Relaxed structures: Fm-3m Mg2Sn(111) on Fd-3m Ge(111)

3 cells of Mg2Sn(111) on 4 of Ge(111), with [11-2] along [10-1]; the film is strained by −3.0% and −3.0% in the plane and +1.5% along its normal. The learned potential PET-MAD placed the film on the substrate, for up to three pairs of terminations. DFT then relaxed up to 6 Å on each side of the interface, with the rest of the substrate held and the rest of the film rigid, and the same atoms of each slab alone.

The interface (56 Ge, 4 H, 36 Mg and 18 Sn atoms), relaxed in r2SCAN+rVV10:
114
Lattice="8.0016 0 0 -4.0008 6.9296 0 0 0 60.48" pbc="T T F"
H 2.011 1.156 7.186
H 6.012 1.156 7.186
H 0.01 4.621 7.186
H 4.011 4.621 7.186
Ge 2.009 1.157 8.728
Ge 6.01 1.157 8.728
Ge 0.009 4.622 8.728
Ge 4.01 4.622 8.728
Ge 0.008 2.312 9.507
Ge 4.009 2.312 9.507
Ge -1.992 5.776 9.507
Ge 2.008 5.776 9.507
Ge 0.007 2.311 11.952
Ge 4.008 2.311 11.952
Ge -1.993 5.775 11.952
Ge 2.008 5.775 11.952
Ge 0.007 0.001 12.774
Ge 4.008 0.001 12.774
Ge -1.993 3.465 12.774
Ge 2.007 3.465 12.774
Ge 0 0 15.223
Ge 4.001 0 15.223
Ge -2 3.465 15.223
Ge 2 3.465 15.223
Ge 2 1.155 16.04
Ge 6.001 1.155 16.04
Ge 0 4.62 16.04
Ge 4.001 4.62 16.04
Ge 2 1.155 18.49
Ge 6.001 1.155 18.49
Ge 0 4.62 18.49
Ge 4.001 4.62 18.49
Ge 0 2.31 19.306
Ge 4.001 2.31 19.306
Ge -2 5.775 19.306
Ge 2 5.775 19.306
Ge 0 2.31 21.756
Ge 4.001 2.31 21.756
Ge -2 5.775 21.756
Ge 2 5.775 21.756
Ge 0 0 22.573
Ge 4.001 0 22.573
Ge -2 3.465 22.573
Ge 2 3.465 22.573
Ge 3.987 0.015 25.03
Ge -1.991 3.475 25.029
Ge 3.995 6.913 25.032
Ge 1.992 3.462 25.058
Ge 5.992 1.165 25.812
Ge 1.976 1.147 25.876
Ge -0.011 4.647 25.861
Ge 4.005 4.61 25.868
Ge 6.021 1.146 28.262
Ge 0.031 4.593 28.332
Ge 3.969 4.603 28.348
Ge 1.995 1.171 28.359
Ge 4.038 2.292 29.137
Ge -0.026 2.289 29.183
Ge -2 5.758 29.202
Ge 1.983 5.806 29.164
Mg 3.408 1.321 31.542
Mg -0.618 3.319 31.549
Mg 3.125 5.824 31.549
Sn -2.03 5.797 32.068
Sn 5.96 1.176 32.726
Sn 1.979 3.479 32.66
Mg 0.674 1.1 33.48
Mg 4.674 3.556 33.489
Mg 0.549 5.777 33.483
Mg 5.961 1.181 35.534
Mg 1.964 3.488 35.503
Mg -2.04 5.792 35.564
Sn 0.627 1.177 36.503
Sn 4.628 3.487 36.503
Sn 0.628 5.797 36.503
Mg 3.294 1.177 37.512
Mg -0.707 3.487 37.512
Mg 3.294 5.797 37.512
Mg 0.627 1.176 39.443
Mg 4.627 3.486 39.443
Mg 0.627 5.796 39.443
Sn 3.295 1.177 40.451
Sn -0.706 3.487 40.451
Sn 3.295 5.797 40.451
Mg 5.961 1.177 41.46
Mg 1.96 3.487 41.46
Mg -2.041 5.797 41.46
Mg 3.294 1.176 43.391
Mg -0.707 3.486 43.391
Mg 3.294 5.796 43.391
Sn 5.962 1.177 44.399
Sn 1.961 3.487 44.399
Sn -2.04 5.797 44.399
Mg 0.626 1.177 45.408
Mg 4.627 3.487 45.408
Mg 0.626 5.797 45.408
Mg 5.961 1.176 47.338
Mg 1.96 3.486 47.338
Mg -2.041 5.796 47.338
Sn 0.627 1.177 48.347
Sn 4.628 3.487 48.347
Sn 0.628 5.797 48.347
Mg 3.296 1.176 49.378
Mg -0.705 3.486 49.378
Mg 3.296 5.796 49.378
Mg 0.625 1.175 51.249
Mg 4.626 3.484 51.249
Mg 0.625 5.794 51.249
Sn 3.29 1.176 52.351
Sn -0.711 3.486 52.351
Sn 3.29 5.795 52.351
Mg 5.957 1.177 53.107
Mg 1.956 3.487 53.107
Mg -2.045 5.797 53.107

The strained slab of Fm-3m Mg2Sn(111) alone (36 Mg and 18 Sn atoms), relaxed in r2SCAN+rVV10:
54
Lattice="8.0016 0 0 -4.0008 6.9296 0 0 0 34.56" pbc="T T F"
Mg 3.302 1.164 6.595
Mg -0.701 3.473 6.597
Mg 3.3 5.783 6.598
Sn 5.967 1.162 7.351
Sn 1.965 3.473 7.351
Sn -2.035 5.784 7.35
Mg 0.637 1.168 8.456
Mg 4.635 3.474 8.456
Mg 0.635 5.783 8.457
Mg 5.967 1.167 10.324
Mg 1.966 3.477 10.326
Mg -2.036 5.786 10.324
Sn 0.632 1.168 11.361
Sn 4.633 3.477 11.361
Sn 0.632 5.787 11.361
Mg 3.299 1.168 12.37
Mg -0.702 3.478 12.37
Mg 3.299 5.787 12.37
Mg 0.632 1.166 14.3
Mg 4.633 3.476 14.3
Mg 0.632 5.786 14.3
Sn 3.3 1.168 15.309
Sn -0.701 3.477 15.309
Sn 3.3 5.787 15.309
Mg 5.966 1.168 16.318
Mg 1.965 3.478 16.318
Mg -2.036 5.787 16.318
Mg 3.299 1.166 18.248
Mg -0.702 3.476 18.248
Mg 3.299 5.786 18.248
Sn 5.967 1.168 19.257
Sn 1.966 3.477 19.257
Sn -2.035 5.787 19.257
Mg 0.631 1.168 20.266
Mg 4.632 3.478 20.266
Mg 0.631 5.787 20.266
Mg 5.966 1.166 22.196
Mg 1.965 3.476 22.196
Mg -2.035 5.786 22.196
Sn 0.632 1.168 23.204
Sn 4.633 3.477 23.204
Sn 0.632 5.787 23.204
Mg 3.301 1.167 24.235
Mg -0.699 3.476 24.235
Mg 3.301 5.786 24.235
Mg 0.63 1.165 26.106
Mg 4.631 3.475 26.106
Mg 0.63 5.785 26.106
Sn 3.295 1.166 27.208
Sn -0.706 3.476 27.208
Sn 3.295 5.786 27.208
Mg 5.962 1.167 27.965
Mg 1.961 3.477 27.965
Mg -2.039 5.787 27.965
